Relaxed structures from a DFT study of W (Im-3m); under a constant hydrostatic pressure of 4 GPa, in tension along [111]

They can include metastable forms, forms that only their symmetry keeps from distorting, and reference structures, such as a clean host or a free molecule. Many lattices were held, and may come from another functional.

The crystal (W), relaxed in r2SCAN with its tensile strain held at 1% and its other strains free, under a hydrostatic pressure of 4 GPa:
{"group": "R-3m", "cell": {"a": 4.448, "c": 2.759}, "sites": [["W", "3a", 0, 0, 0]]}

The crystal (W), relaxed in r2SCAN with its tensile strain held at 2.5% and its other strains free, under a hydrostatic pressure of 4 GPa:
{"group": "R-3m", "cell": {"a": 4.428, "c": 2.8}, "sites": [["W", "3a", 0, 0, 0]]}

The crystal (W), relaxed in r2SCAN with its tensile strain held at 5% and its other strains free, under a hydrostatic pressure of 4 GPa:
{"group": "R-3m", "cell": {"a": 4.396, "c": 2.868}, "sites": [["W", "3a", 0, 0, 0]]}

The crystal (W), relaxed in r2SCAN with its tensile strain held at 7.5% and its other strains free, under a hydrostatic pressure of 4 GPa:
{"group": "R-3m", "cell": {"a": 4.366, "c": 2.937}, "sites": [["W", "3a", 0, 0, 0]]}

The crystal (W), relaxed in r2SCAN with its tensile strain held at 10% and its other strains free, under a hydrostatic pressure of 4 GPa:
{"group": "R-3m", "cell": {"a": 4.336, "c": 3.005}, "sites": [["W", "3a", 0, 0, 0]]}

The crystal (W), relaxed in r2SCAN with its tensile strain held at 12.5% and its other strains free, under a hydrostatic pressure of 4 GPa:
{"group": "R-3m", "cell": {"a": 4.309, "c": 3.073}, "sites": [["W", "3a", 0, 0, 0]]}

The crystal (W), relaxed in r2SCAN with its tensile strain held at 15% and its other strains free, under a hydrostatic pressure of 4 GPa:
{"group": "R-3m", "cell": {"a": 4.285, "c": 3.141}, "sites": [["W", "3a", 0, 0, 0]]}

The crystal (W), relaxed in r2SCAN with its tensile strain held at 17.5% and its other strains free, under a hydrostatic pressure of 4 GPa:
{"group": "R-3m", "cell": {"a": 4.262, "c": 3.21}, "sites": [["W", "3a", 0, 0, 0]]}

The crystal (W), relaxed in r2SCAN with its tensile strain held at 20% and its other strains free, under a hydrostatic pressure of 4 GPa:
{"group": "R-3m", "cell": {"a": 4.241, "c": 3.278}, "sites": [["W", "3a", 0, 0, 0]]}

The crystal (W), relaxed in r2SCAN with its tensile strain held at 22.5% and its other strains free, under a hydrostatic pressure of 4 GPa:
{"group": "R-3m", "cell": {"a": 4.219, "c": 3.346}, "sites": [["W", "3a", 0, 0, 0]]}

The crystal (W), relaxed in r2SCAN with its tensile strain held at 27.5% and its other strains free, under a hydrostatic pressure of 4 GPa:
{"group": "R-3m", "cell": {"a": 4.169, "c": 3.483}, "sites": [["W", "3a", 0, 0, 0]]}

The crystal (W), relaxed in r2SCAN with its tensile strain held at 25% and its other strains free, under a hydrostatic pressure of 4 GPa:
{"group": "R-3m", "cell": {"a": 4.196, "c": 3.415}, "sites": [["W", "3a", 0, 0, 0]]}

The crystal (W), relaxed in r2SCAN with its tensile strain held at 30% and its other strains free, under a hydrostatic pressure of 4 GPa:
{"group": "R-3m", "cell": {"a": 4.142, "c": 3.551}, "sites": [["W", "3a", 0, 0, 0]]}

The crystal (W), relaxed in PBEsol with its tensile strain held at 1% and its other strains free, under a hydrostatic pressure of 4 GPa:
{"group": "R-3m", "cell": {"a": 4.428, "c": 2.747}, "sites": [["W", "3a", 0, 0, 0]]}

The crystal (W), relaxed in PBEsol with its tensile strain held at 2.5% and its other strains free, under a hydrostatic pressure of 4 GPa:
{"group": "R-3m", "cell": {"a": 4.408, "c": 2.788}, "sites": [["W", "3a", 0, 0, 0]]}

The crystal (W), relaxed in PBEsol with its tensile strain held at 5% and its other strains free, under a hydrostatic pressure of 4 GPa:
{"group": "R-3m", "cell": {"a": 4.378, "c": 2.856}, "sites": [["W", "3a", 0, 0, 0]]}

The crystal (W), relaxed in PBEsol with its tensile strain held at 7.5% and its other strains free, under a hydrostatic pressure of 4 GPa:
{"group": "R-3m", "cell": {"a": 4.348, "c": 2.924}, "sites": [["W", "3a", 0, 0, 0]]}

The crystal (W), relaxed in PBEsol with its tensile strain held at 10% and its other strains free, under a hydrostatic pressure of 4 GPa:
{"group": "R-3m", "cell": {"a": 4.318, "c": 2.992}, "sites": [["W", "3a", 0, 0, 0]]}

The crystal (W), relaxed in PBEsol with its tensile strain held at 12.5% and its other strains free, under a hydrostatic pressure of 4 GPa:
{"group": "R-3m", "cell": {"a": 4.291, "c": 3.06}, "sites": [["W", "3a", 0, 0, 0]]}

The crystal (W), relaxed in PBEsol with its tensile strain held at 15% and its other strains free, under a hydrostatic pressure of 4 GPa:
{"group": "R-3m", "cell": {"a": 4.265, "c": 3.128}, "sites": [["W", "3a", 0, 0, 0]]}

The crystal (W), relaxed in PBEsol with its tensile strain held at 17.5% and its other strains free, under a hydrostatic pressure of 4 GPa:
{"group": "R-3m", "cell": {"a": 4.243, "c": 3.196}, "sites": [["W", "3a", 0, 0, 0]]}

The crystal (W), relaxed in PBEsol with its tensile strain held at 20% and its other strains free, under a hydrostatic pressure of 4 GPa:
{"group": "R-3m", "cell": {"a": 4.221, "c": 3.264}, "sites": [["W", "3a", 0, 0, 0]]}

The crystal (W), relaxed in PBEsol with its tensile strain held at 22.5% and its other strains free, under a hydrostatic pressure of 4 GPa:
{"group": "R-3m", "cell": {"a": 4.198, "c": 3.332}, "sites": [["W", "3a", 0, 0, 0]]}

The crystal (W), relaxed in PBEsol with its tensile strain held at 27.5% and its other strains free, under a hydrostatic pressure of 4 GPa:
{"group": "R-3m", "cell": {"a": 4.144, "c": 3.468}, "sites": [["W", "3a", 0, 0, 0]]}

The crystal (W), relaxed in PBEsol with its tensile strain held at 25% and its other strains free, under a hydrostatic pressure of 4 GPa:
{"group": "R-3m", "cell": {"a": 4.172, "c": 3.4}, "sites": [["W", "3a", 0, 0, 0]]}

The crystal (W), relaxed in RPBE with its tensile strain held at 1% and its other strains free, under a hydrostatic pressure of 4 GPa:
{"group": "R-3m", "cell": {"a": 4.486, "c": 2.783}, "sites": [["W", "3a", 0, 0, 0]]}

The crystal (W), relaxed in RPBE with its tensile strain held at 2.5% and its other strains free, under a hydrostatic pressure of 4 GPa:
{"group": "R-3m", "cell": {"a": 4.466, "c": 2.824}, "sites": [["W", "3a", 0, 0, 0]]}

The crystal (W), relaxed in RPBE with its tensile strain held at 5% and its other strains free, under a hydrostatic pressure of 4 GPa:
{"group": "R-3m", "cell": {"a": 4.435, "c": 2.893}, "sites": [["W", "3a", 0, 0, 0]]}

The crystal (W), relaxed in RPBE with its tensile strain held at 7.5% and its other strains free, under a hydrostatic pressure of 4 GPa:
{"group": "R-3m", "cell": {"a": 4.405, "c": 2.962}, "sites": [["W", "3a", 0, 0, 0]]}

The crystal (W), relaxed in RPBE with its tensile strain held at 10% and its other strains free, under a hydrostatic pressure of 4 GPa:
{"group": "R-3m", "cell": {"a": 4.376, "c": 3.031}, "sites": [["W", "3a", 0, 0, 0]]}

The crystal (W), relaxed in RPBE with its tensile strain held at 12.5% and its other strains free, under a hydrostatic pressure of 4 GPa:
{"group": "R-3m", "cell": {"a": 4.349, "c": 3.1}, "sites": [["W", "3a", 0, 0, 0]]}

The crystal (W), relaxed in RPBE with its tensile strain held at 15% and its other strains free, under a hydrostatic pressure of 4 GPa:
{"group": "R-3m", "cell": {"a": 4.324, "c": 3.169}, "sites": [["W", "3a", 0, 0, 0]]}

The crystal (W), relaxed in RPBE with its tensile strain held at 17.5% and its other strains free, under a hydrostatic pressure of 4 GPa:
{"group": "R-3m", "cell": {"a": 4.302, "c": 3.238}, "sites": [["W", "3a", 0, 0, 0]]}

The crystal (W), relaxed in RPBE with its tensile strain held at 20% and its other strains free, under a hydrostatic pressure of 4 GPa:
{"group": "R-3m", "cell": {"a": 4.28, "c": 3.307}, "sites": [["W", "3a", 0, 0, 0]]}

The crystal (W), relaxed in RPBE with its tensile strain held at 22.5% and its other strains free, under a hydrostatic pressure of 4 GPa:
{"group": "R-3m", "cell": {"a": 4.257, "c": 3.375}, "sites": [["W", "3a", 0, 0, 0]]}

The crystal (W), relaxed in RPBE with its tensile strain held at 27.5% and its other strains free, under a hydrostatic pressure of 4 GPa:
{"group": "R-3m", "cell": {"a": 4.206, "c": 3.513}, "sites": [["W", "3a", 0, 0, 0]]}

The crystal (W), relaxed in RPBE with its tensile strain held at 25% and its other strains free, under a hydrostatic pressure of 4 GPa:
{"group": "R-3m", "cell": {"a": 4.234, "c": 3.444}, "sites": [["W", "3a", 0, 0, 0]]}
